Relaxed structures: Im-3m Mo(110) on P63mc AlN(11-20)

11 cells of Mo(110) on 3 of AlN(11-20), with [1-13] along [1-100]; the film is strained by +2.9% and +1.0% in the plane and −1.4% along its normal. The learned potential PET-MAD placed the film on the substrate, for up to three pairs of terminations. DFT then relaxed up to 6 Å on each side of the interface, with the rest of the substrate held and the rest of the film rigid, and the same atoms of each slab alone.

The interface (Al72Mo66N72), relaxed in r2SCAN+rVV10:
210
Lattice="0 5.3721 0 -14.9154 0 0 0 0 43.2" pbc="T T F"
N -11.808 0.896 6.651
N -6.837 0.896 6.651
N -1.865 0.896 6.651
N -14.293 4.478 6.652
N -9.321 4.478 6.652
N -4.349 4.478 6.652
Al -10.046 0.734 6.822
Al -5.074 0.734 6.822
Al -0.102 0.734 6.822
Al -12.53 4.64 6.819
Al -7.559 4.64 6.819
Al -2.587 4.64 6.819
Al -12.428 1.804 8.134
Al -7.456 1.804 8.134
Al -2.484 1.804 8.134
Al -9.943 3.568 8.133
Al -4.971 3.568 8.133
Al 0.001 3.568 8.133
N -14.324 1.79 8.172
N -9.353 1.79 8.172
N -4.381 1.79 8.172
N -11.838 3.582 8.17
N -6.867 3.582 8.17
N -1.895 3.582 8.17
N -11.853 0.905 9.727
Al -9.953 0.891 9.746
N -6.881 0.905 9.727
Al -4.981 0.891 9.746
N -1.909 0.905 9.727
Al -0.009 0.891 9.746
N -14.338 4.468 9.726
Al -12.438 4.482 9.745
N -9.366 4.468 9.726
Al -7.466 4.482 9.745
N -4.395 4.468 9.726
Al -2.494 4.482 9.745
N -14.333 1.79 11.279
Al -12.438 1.794 11.281
N -9.361 1.79 11.279
Al -7.466 1.794 11.281
N -4.39 1.79 11.279
Al -2.494 1.794 11.281
N -11.848 3.582 11.279
Al -9.952 3.579 11.281
N -6.876 3.582 11.279
Al -4.98 3.579 11.281
N -1.904 3.582 11.279
Al -0.009 3.579 11.281
N -11.849 0.895 12.828
Al -9.952 0.895 12.828
N -6.878 0.895 12.828
Al -4.98 0.895 12.828
N -1.906 0.895 12.828
Al -0.008 0.895 12.828
N -14.335 4.477 12.828
Al -12.438 4.477 12.828
N -9.364 4.477 12.828
Al -7.466 4.477 12.828
N -4.392 4.477 12.828
Al -2.494 4.477 12.828
N -14.335 1.791 14.379
Al -12.438 1.791 14.379
N -9.364 1.791 14.379
Al -7.466 1.791 14.379
N -4.392 1.791 14.379
Al -2.494 1.791 14.379
N -11.849 3.581 14.379
Al -9.952 3.581 14.379
N -6.878 3.581 14.379
Al -4.98 3.581 14.379
N -1.906 3.581 14.379
Al -0.008 3.581 14.379
N -11.849 0.895 15.929
Al -9.952 0.895 15.929
N -6.878 0.895 15.929
Al -4.98 0.895 15.929
N -1.906 0.895 15.929
Al -0.008 0.895 15.929
N -14.335 4.477 15.929
Al -12.438 4.477 15.929
N -9.364 4.477 15.929
Al -7.466 4.477 15.929
N -4.392 4.477 15.929
Al -2.494 4.477 15.929
N -14.335 1.791 17.48
Al -12.438 1.791 17.48
N -9.364 1.791 17.48
Al -7.466 1.791 17.48
N -4.392 1.791 17.48
Al -2.494 1.791 17.48
N -11.849 3.581 17.48
Al -9.952 3.581 17.48
N -6.878 3.581 17.48
Al -4.98 3.581 17.48
N -1.906 3.581 17.48
Al -0.008 3.581 17.48
N -11.849 0.889 19.025
Al -9.951 0.899 19.044
N -6.871 0.909 19.026
Al -4.972 0.909 19.04
N -1.903 0.896 19.037
Al -0.007 0.892 19.043
N -14.332 4.471 19.033
Al -12.435 4.471 19.031
N -9.364 4.479 19.035
Al -7.466 4.493 19.018
N -4.386 4.491 19.021
Al -2.489 4.476 19.037
N -14.334 1.772 20.618
Al -12.435 1.777 20.57
N -9.355 1.793 20.608
Al -7.463 1.829 20.552
N -4.384 1.821 20.6
Al -2.483 1.787 20.596
N -11.848 3.563 20.581
Al -9.955 3.58 20.585
N -6.874 3.617 20.569
Al -4.973 3.613 20.566
N -1.9 3.577 20.588
Al -0.011 3.566 20.572
N -11.803 0.848 22.076
N -6.864 0.931 22.086
N -1.894 0.866 22.143
Al -12.435 4.447 22.136
N -14.314 4.467 22.11
N -9.378 4.481 22.139
Al -7.497 4.539 22.1
N -4.352 4.544 22.092
Al -9.917 0.898 22.202
Al -4.971 0.947 22.167
Al -0.005 0.873 22.195
Al -2.459 4.454 22.178
Al -12.361 1.661 23.615
Al -7.415 1.885 23.571
Al -14.874 3.519 23.602
N -1.823 3.459 23.626
N -6.849 3.649 23.561
Al -5.016 3.663 23.553
Al -2.513 1.754 23.684
N -11.926 3.537 23.711
Al -9.98 3.602 23.701
N -14.246 1.694 23.763
N -9.325 1.821 23.766
N -4.428 1.874 23.761
Mo -6.815 4.004 25.631
Mo -11.926 4.828 25.626
Mo -14.907 0.314 25.693
Mo -5.399 1.022 25.71
Mo -10.695 1.808 25.796
Mo -13.506 2.594 25.761
Mo -1.352 3.178 25.844
Mo -3.961 3.381 25.889
Mo -2.602 0.518 26.015
Mo -8.093 1.494 25.963
Mo -9.379 4.47 26.079
Mo -12.816 1.081 27.916
Mo -6.014 2.492 27.935
Mo -11.481 3.5 27.948
Mo -14.131 4.038 27.896
Mo -4.734 4.928 27.936
Mo -7.35 0.065 28.036
Mo -10.15 0.582 28.029
Mo -0.568 1.571 27.954
Mo -3.311 2.011 27.99
Mo -8.714 2.984 28.034
Mo -1.94 4.473 27.991
Mo -14.838 0.085 30.133
Mo -13.488 2.527 30.139
Mo -12.141 4.961 30.143
Mo -2.646 0.577 30.154
Mo -5.341 1.053 30.154
Mo -8.05 1.523 30.164
Mo -10.788 2.039 30.153
Mo -1.269 3.021 30.151
Mo -3.997 3.506 30.155
Mo -6.695 3.974 30.167
Mo -9.42 4.459 30.18
Mo -7.383 0.079 32.348
Mo -10.095 0.567 32.348
Mo -12.807 1.055 32.348
Mo -0.603 1.544 32.348
Mo -3.315 2.032 32.348
Mo -6.027 2.52 32.348
Mo -8.739 3.009 32.348
Mo -11.451 3.497 32.348
Mo -14.163 3.986 32.348
Mo -1.959 4.474 32.348
Mo -4.671 4.962 32.348
Mo -14.837 0.076 34.548
Mo -2.634 0.564 34.548
Mo -5.345 1.053 34.548
Mo -8.057 1.541 34.548
Mo -10.769 2.029 34.548
Mo -13.481 2.518 34.548
Mo -1.278 3.006 34.548
Mo -3.99 3.494 34.548
Mo -6.701 3.983 34.548
Mo -9.413 4.471 34.548
Mo -12.125 4.96 34.548
Mo -7.382 0.078 36.617
Mo -10.094 0.567 36.617
Mo -12.806 1.055 36.617
Mo -0.602 1.543 36.617
Mo -3.314 2.032 36.617
Mo -6.026 2.52 36.617
Mo -8.738 3.009 36.617
Mo -11.45 3.497 36.617
Mo -14.162 3.985 36.617
Mo -1.958 4.474 36.617
Mo -4.67 4.962 36.617

The strained slab of Im-3m Mo(110) alone (Mo66), relaxed in r2SCAN+rVV10:
66
Lattice="0 5.3721 0 -14.9154 0 0 0 0 24" pbc="T T F"
Mo -14.816 0.147 6.616
Mo -2.613 0.636 6.616
Mo -5.325 1.124 6.616
Mo -8.036 1.612 6.616
Mo -10.748 2.101 6.616
Mo -13.46 2.589 6.616
Mo -1.257 3.077 6.616
Mo -3.969 3.566 6.616
Mo -6.681 4.054 6.616
Mo -9.392 4.543 6.616
Mo -12.104 5.031 6.616
Mo -7.359 0.147 8.684
Mo -10.071 0.636 8.684
Mo -12.783 1.124 8.684
Mo -0.58 1.612 8.684
Mo -3.292 2.101 8.684
Mo -6.003 2.589 8.684
Mo -8.715 3.077 8.684
Mo -11.427 3.566 8.684
Mo -14.139 4.054 8.684
Mo -1.936 4.543 8.684
Mo -4.648 5.031 8.684
Mo -14.817 0.148 10.887
Mo -2.613 0.636 10.887
Mo -5.325 1.125 10.887
Mo -8.037 1.613 10.887
Mo -10.749 2.101 10.887
Mo -13.461 2.59 10.887
Mo -1.258 3.078 10.887
Mo -3.969 3.566 10.887
Mo -6.681 4.055 10.887
Mo -9.393 4.543 10.887
Mo -12.105 5.032 10.887
Mo -7.36 0.149 13.088
Mo -10.072 0.637 13.088
Mo -12.784 1.125 13.088
Mo -0.58 1.614 13.088
Mo -3.292 2.102 13.088
Mo -6.004 2.591 13.088
Mo -8.716 3.079 13.088
Mo -11.428 3.567 13.088
Mo -14.14 4.056 13.088
Mo -1.936 4.544 13.088
Mo -4.648 5.032 13.088
Mo -14.814 0.146 15.288
Mo -2.611 0.634 15.288
Mo -5.323 1.123 15.288
Mo -8.034 1.611 15.288
Mo -10.746 2.099 15.288
Mo -13.458 2.588 15.288
Mo -1.255 3.076 15.288
Mo -3.967 3.564 15.288
Mo -6.679 4.053 15.288
Mo -9.39 4.541 15.288
Mo -12.102 5.03 15.288
Mo -7.359 0.148 17.358
Mo -10.071 0.637 17.358
Mo -12.783 1.125 17.358
Mo -0.58 1.613 17.358
Mo -3.291 2.102 17.358
Mo -6.003 2.59 17.358
Mo -8.715 3.078 17.358
Mo -11.427 3.567 17.358
Mo -14.139 4.055 17.358
Mo -1.935 4.544 17.358
Mo -4.647 5.032 17.358
